Relaxed structures: I41/amd Sn(110) on P4/mmm BaNb7O9(001)

9 cells of Sn(110) on 7 of BaNb7O9(001), with [1-15] along [120]; the film is strained by +4.8% and −0.9% in the plane and −1.2% along its normal. The learned potential PET-MAD placed the film on the substrate, for up to three pairs of terminations. DFT then relaxed up to 6 Å on each side of the interface, with the rest of the substrate held and the rest of the film rigid, and the same atoms of each slab alone.

The interface (Ba7Nb49O63Sn54), relaxed in r2SCAN+rVV10:
173
Lattice="4.1912 8.3824 0 -12.5736 4.1912 0 0 0 38.4" pbc="T T F"
O -2.102 2.096 7.545
O -10.484 6.287 7.545
O -6.293 6.287 7.545
O -2.102 6.287 7.545
O 2.089 6.287 7.545
O -6.293 10.478 7.545
O -2.102 10.478 7.545
Ba 0.002 0.002 7.651
Ba -8.381 4.193 7.651
Ba -4.19 4.193 7.651
Ba 0.002 4.193 7.651
Ba -8.381 8.384 7.651
Ba -4.19 8.384 7.651
Ba 0.002 8.384 7.651
O -4.192 2.099 9.481
O 0 2.099 9.481
O -10.48 4.191 9.481
O -6.289 4.191 9.481
O -2.097 4.191 9.481
O 2.094 4.191 9.481
O -8.383 6.29 9.481
O -4.192 6.29 9.481
O 0 6.29 9.481
O -6.289 8.383 9.481
O -2.097 8.383 9.481
O 2.094 8.383 9.481
O -8.383 10.481 9.481
O -4.192 10.481 9.481
Nb -6.287 2.097 9.592
Nb -2.095 2.097 9.592
Nb -10.478 6.288 9.592
Nb -6.287 6.288 9.592
Nb -2.095 6.288 9.592
Nb 2.096 6.288 9.592
Nb -6.286 10.479 9.592
Nb -4.192 2.093 11.587
Nb 0 2.093 11.587
Nb -10.476 4.189 11.588
Nb -6.285 4.189 11.588
Nb -2.094 4.189 11.588
Nb -8.383 6.285 11.587
Nb -4.192 6.285 11.587
Nb 0 6.285 11.587
Nb -10.476 8.381 11.588
Nb -6.285 8.381 11.588
Nb -2.094 8.381 11.588
Nb 2.098 8.381 11.588
Nb -8.383 10.476 11.587
Nb -4.192 10.476 11.587
O -8.382 4.19 11.673
O -4.191 4.19 11.673
O 0.001 4.19 11.673
O -8.382 8.381 11.673
O -4.191 8.381 11.673
O 0.001 8.381 11.673
O 4.192 8.381 11.673
Nb -6.288 2.097 13.716
O -4.193 2.095 13.706
Nb -2.099 2.09 13.715
O -0.002 2.094 13.702
O -10.479 4.189 13.698
O -6.288 4.19 13.699
O -2.099 4.188 13.7
O 2.094 4.191 13.696
Nb -10.478 6.286 13.713
O -8.384 6.284 13.706
Nb -6.289 6.284 13.715
O -4.192 6.285 13.704
Nb -2.096 6.284 13.711
O -0.001 6.285 13.705
Nb 2.094 6.287 13.716
O -6.289 8.378 13.7
O -2.096 8.381 13.696
O 2.095 8.379 13.7
O -8.384 10.477 13.706
Nb -6.29 10.473 13.711
O -4.193 10.477 13.702
O -8.383 4.19 15.738
O -4.196 4.19 15.74
O -0.002 4.191 15.738
O -8.386 8.38 15.743
O -4.196 8.38 15.738
O -0.001 8.38 15.743
O 4.186 8.379 15.738
Nb -10.482 4.189 15.844
Nb 2.093 4.2 15.848
Nb -2.099 8.386 15.844
Nb -4.197 2.093 15.872
Nb -0.005 2.094 15.86
Nb -6.289 4.194 15.854
Nb -2.099 4.187 15.85
Nb -8.377 6.285 15.873
Nb -4.204 6.285 15.869
Nb 0.008 6.285 15.872
Nb -6.291 8.372 15.857
Nb 2.092 8.373 15.86
Nb -8.396 10.475 15.874
Nb -4.187 10.476 15.863
O -10.48 8.353 17.844
O -2.103 8.361 17.846
O -4.199 2.091 17.89
Nb -2.099 2.119 17.862
O -0.006 2.096 17.878
O -10.483 4.183 17.858
O -6.285 4.183 17.854
O -2.095 4.202 17.866
Nb -10.486 6.261 17.85
O -8.385 6.282 17.892
Nb -6.292 6.304 17.893
O -4.201 6.291 17.89
Nb -2.101 6.28 17.851
O -0.001 6.283 17.892
Nb 2.09 6.279 17.904
O -6.285 8.405 17.859
O 2.096 8.401 17.86
O -8.392 10.476 17.894
Nb -6.29 10.49 17.852
O -4.194 10.476 17.882
Nb -2.103 10.452 17.875
Sn -6.3 4.292 20.65
Sn 2.084 4.782 20.672
Sn -10.451 5.868 20.746
Sn 2.098 7.916 20.739
Sn -2.083 9.467 20.715
Sn -2.107 2.658 20.777
Sn -2.035 6.384 20.752
Sn -6.289 7.462 20.763
Sn -6.238 10.684 20.761
Sn -3.855 4.526 22.408
Sn -8.034 12.397 22.466
Sn 0.146 3.037 22.645
Sn -8.215 5.864 22.628
Sn 0.217 6.277 22.604
Sn -3.994 7.722 22.64
Sn -8.219 9.155 22.609
Sn -3.981 10.921 22.61
Sn 0.1 9.57 22.694
Sn -1.723 1.451 24.641
Sn -5.841 3.015 24.591
Sn -10.104 4.294 24.649
Sn -1.741 4.795 24.633
Sn -5.895 6.127 24.633
Sn 2.51 6.688 24.617
Sn -10.084 7.537 24.639
Sn -5.919 9.454 24.65
Sn -1.722 7.953 24.68
Sn 0.5 1.167 26.714
Sn -3.691 2.564 26.714
Sn -7.882 3.961 26.714
Sn 0.501 4.426 26.714
Sn -3.691 5.824 26.714
Sn -7.882 7.221 26.714
Sn 0.5 7.686 26.714
Sn -3.691 9.083 26.714
Sn -7.882 10.481 26.714
Sn -1.588 3.457 28.759
Sn -5.779 4.854 28.759
Sn 2.603 5.32 28.759
Sn -9.97 6.251 28.759
Sn -1.588 6.717 28.759
Sn -5.779 8.114 28.759
Sn 2.603 8.58 28.759
Sn -1.588 9.977 28.759
Sn -5.779 11.374 28.759
Sn 0.525 2.814 30.739
Sn -3.666 4.211 30.739
Sn -7.857 5.608 30.739
Sn 0.525 6.074 30.739
Sn -3.666 7.471 30.739
Sn -7.857 8.868 30.739
Sn 0.525 9.334 30.739
Sn -3.666 10.731 30.739
Sn -7.857 12.128 30.739

The strained slab of I41/amd Sn(110) alone (Sn54), relaxed in r2SCAN+rVV10:
54
Lattice="4.1912 8.3824 0 -12.5736 4.1912 0 0 0 24" pbc="T T F"
Sn -2.186 2.8 6.956
Sn -6.375 4.198 6.951
Sn 2.007 4.663 6.953
Sn -10.568 5.594 6.955
Sn -2.187 6.06 6.956
Sn -6.376 7.458 6.953
Sn 2.005 7.922 6.952
Sn -2.184 9.321 6.954
Sn -6.378 10.716 6.958
Sn 0.115 3.045 8.841
Sn -4.08 4.441 8.844
Sn -8.267 5.838 8.84
Sn 0.115 6.304 8.841
Sn -4.078 7.703 8.841
Sn -8.27 9.097 8.844
Sn 0.114 9.563 8.842
Sn -4.075 10.962 8.842
Sn -8.272 12.358 8.844
Sn -1.879 1.381 10.956
Sn -6.069 2.778 10.956
Sn -10.261 4.175 10.955
Sn -1.877 4.641 10.955
Sn -6.069 6.041 10.955
Sn 2.312 6.502 10.956
Sn -10.262 7.432 10.957
Sn -1.878 7.904 10.955
Sn -6.07 9.296 10.956
Sn 0.393 1.204 13.012
Sn -3.798 2.601 13.012
Sn -7.99 3.998 13.012
Sn 0.393 4.464 13.012
Sn -3.798 5.861 13.012
Sn -7.99 7.258 13.012
Sn 0.393 7.724 13.012
Sn -3.798 9.121 13.012
Sn -7.99 10.518 13.012
Sn -1.696 3.495 15.057
Sn -5.887 4.892 15.057
Sn 2.495 5.357 15.057
Sn -10.078 6.289 15.057
Sn -1.696 6.754 15.057
Sn -5.887 8.152 15.057
Sn 2.495 8.617 15.057
Sn -1.696 10.014 15.057
Sn -5.887 11.411 15.057
Sn 0.417 2.852 17.037
Sn -3.774 4.249 17.037
Sn -7.965 5.646 17.037
Sn 0.417 6.112 17.037
Sn -3.774 7.509 17.037
Sn -7.965 8.906 17.037
Sn 0.417 9.371 17.037
Sn -3.774 10.768 17.037
Sn -7.965 12.165 17.037

The interface (Ba7Nb49O63Sn54), relaxed in r2SCAN+rVV10:
173
Lattice="4.1912 8.3824 0 -12.5736 4.1912 0 0 0 38.4" pbc="T T F"
O -4.197 2.095 7.386
O -0.006 2.095 7.386
O -10.489 4.196 7.384
O -6.298 4.196 7.384
O -2.107 4.196 7.384
O 2.085 4.196 7.384
O -8.388 6.286 7.386
O -4.197 6.286 7.386
O -0.006 6.286 7.386
O -6.298 8.387 7.384
O -2.107 8.387 7.384
O 2.085 8.387 7.384
O -8.388 10.477 7.386
O -4.197 10.477 7.386
Nb -6.288 2.106 7.515
Nb -2.097 2.106 7.515
Nb -10.479 6.297 7.515
Nb -6.288 6.297 7.515
Nb -2.097 6.297 7.515
Nb 2.094 6.297 7.515
Nb -6.288 10.488 7.515
Nb -4.197 2.099 9.415
Nb -0.006 2.099 9.415
Nb -10.481 4.183 9.416
Nb -6.289 4.183 9.416
Nb -2.098 4.183 9.416
Nb 2.093 4.183 9.416
Nb -8.388 6.29 9.415
Nb -4.197 6.29 9.415
Nb -0.006 6.29 9.415
Nb -6.289 8.374 9.416
Nb -2.098 8.374 9.416
Nb 2.093 8.374 9.416
Nb -8.388 10.481 9.415
Nb -4.197 10.481 9.415
O -0.004 0.003 9.581
O -8.386 4.194 9.581
O -4.195 4.194 9.581
O -0.004 4.194 9.581
O -8.386 8.386 9.581
O -4.195 8.386 9.581
O -0.004 8.386 9.581
Nb -6.289 2.099 11.638
O -4.196 2.096 11.605
Nb -2.098 2.099 11.638
O -0.004 2.096 11.605
O -10.488 4.196 11.604
O -6.297 4.196 11.604
O -2.105 4.196 11.604
O 2.086 4.196 11.604
Nb -10.481 6.29 11.638
O -8.387 6.287 11.605
Nb -6.289 6.29 11.638
O -4.196 6.287 11.605
Nb -2.098 6.29 11.638
O -0.004 6.287 11.605
Nb 2.093 6.29 11.638
O -6.297 8.387 11.604
O -2.105 8.387 11.604
O 2.086 8.387 11.604
O -8.387 10.478 11.605
Nb -6.289 10.481 11.638
O -4.196 10.478 11.605
O -0.003 0.002 13.675
Nb -4.2 2.098 13.723
Nb -0.011 2.098 13.723
Nb -10.481 4.19 13.726
O -8.386 4.194 13.674
Nb -6.289 4.192 13.723
O -4.194 4.194 13.675
Nb -2.098 4.192 13.726
O -0.003 4.194 13.674
Nb 2.093 4.191 13.723
Nb -8.393 6.289 13.723
Nb -4.199 6.289 13.724
Nb -0.012 6.289 13.723
O -8.385 8.385 13.675
Nb -6.289 8.386 13.726
O -4.194 8.385 13.675
Nb -2.098 8.381 13.725
O -0.003 8.385 13.675
Nb 2.093 8.385 13.724
Nb -8.39 10.48 13.724
Nb -4.203 10.48 13.723
Nb -6.289 2.097 15.776
O -4.185 2.097 15.822
Nb -2.096 2.099 15.775
O 0.006 2.1 15.82
O -10.49 4.195 15.823
O -6.301 4.193 15.817
O -2.107 4.194 15.824
O 2.082 4.194 15.817
Nb -10.48 6.289 15.776
O -8.378 6.288 15.821
Nb -6.288 6.289 15.774
O -4.185 6.291 15.822
Nb -2.096 6.289 15.778
O 0.005 6.289 15.82
Nb 2.093 6.288 15.773
O -6.299 8.385 15.823
O -2.109 8.385 15.82
O 2.082 8.384 15.82
O -8.376 10.481 15.823
Nb -6.286 10.481 15.778
O -4.185 10.481 15.82
O -6.216 2.104 17.739
O -2.006 2.084 17.744
O -10.405 6.308 17.745
O -6.208 6.272 17.736
O 2.165 6.279 17.735
O -2.01 6.304 17.752
O -6.193 10.483 17.753
Ba -8.447 4.198 17.864
Ba -4.287 4.196 17.89
Ba -0.062 4.185 17.868
Ba -8.473 8.397 17.882
Ba -4.265 8.37 17.878
Ba -0.073 8.394 17.872
Ba 4.103 8.377 17.885
Sn -2.503 2.642 20.948
Sn -6.761 10.572 20.91
Sn -10.864 5.462 21.048
Sn -2.549 5.95 20.957
Sn -6.615 7.33 21.001
Sn 1.8 7.834 21.037
Sn -6.585 4.115 21.056
Sn 1.78 4.532 21.083
Sn -2.436 9.168 21.092
Sn -0.167 6.121 22.813
Sn -4.406 10.776 22.814
Sn -0.229 2.847 22.896
Sn -8.515 5.646 22.878
Sn -8.529 8.865 22.944
Sn -0.134 9.352 22.928
Sn -4.348 4.209 22.95
Sn -4.4 7.495 22.963
Sn -8.559 12.136 22.968
Sn -2.062 1.285 25.024
Sn -6.275 2.729 24.997
Sn -10.44 4.122 25.003
Sn -2.039 4.623 24.991
Sn -6.275 5.935 25.029
Sn 2.103 6.434 25.011
Sn -10.465 7.369 25.005
Sn -2.078 7.82 25.014
Sn -6.232 9.26 25.001
Sn 0.075 0.845 27.096
Sn -4.116 2.242 27.096
Sn -8.307 3.639 27.096
Sn 0.075 4.105 27.096
Sn -4.116 5.502 27.096
Sn -8.307 6.899 27.096
Sn 0.075 7.364 27.096
Sn -4.116 8.761 27.096
Sn -8.307 10.159 27.096
Sn -2.013 3.135 29.142
Sn -6.204 4.532 29.142
Sn 2.178 4.998 29.142
Sn -10.395 5.929 29.142
Sn -2.013 6.395 29.142
Sn -6.204 7.792 29.142
Sn 2.178 8.258 29.142
Sn -2.013 9.655 29.142
Sn -6.204 11.052 29.142
Sn 0.1 2.492 31.122
Sn -4.091 3.889 31.122
Sn -8.282 5.286 31.122
Sn 0.1 5.752 31.122
Sn -4.091 7.149 31.122
Sn -8.282 8.546 31.122
Sn 0.1 9.012 31.122
Sn -4.091 10.409 31.122
Sn -8.282 11.806 31.122
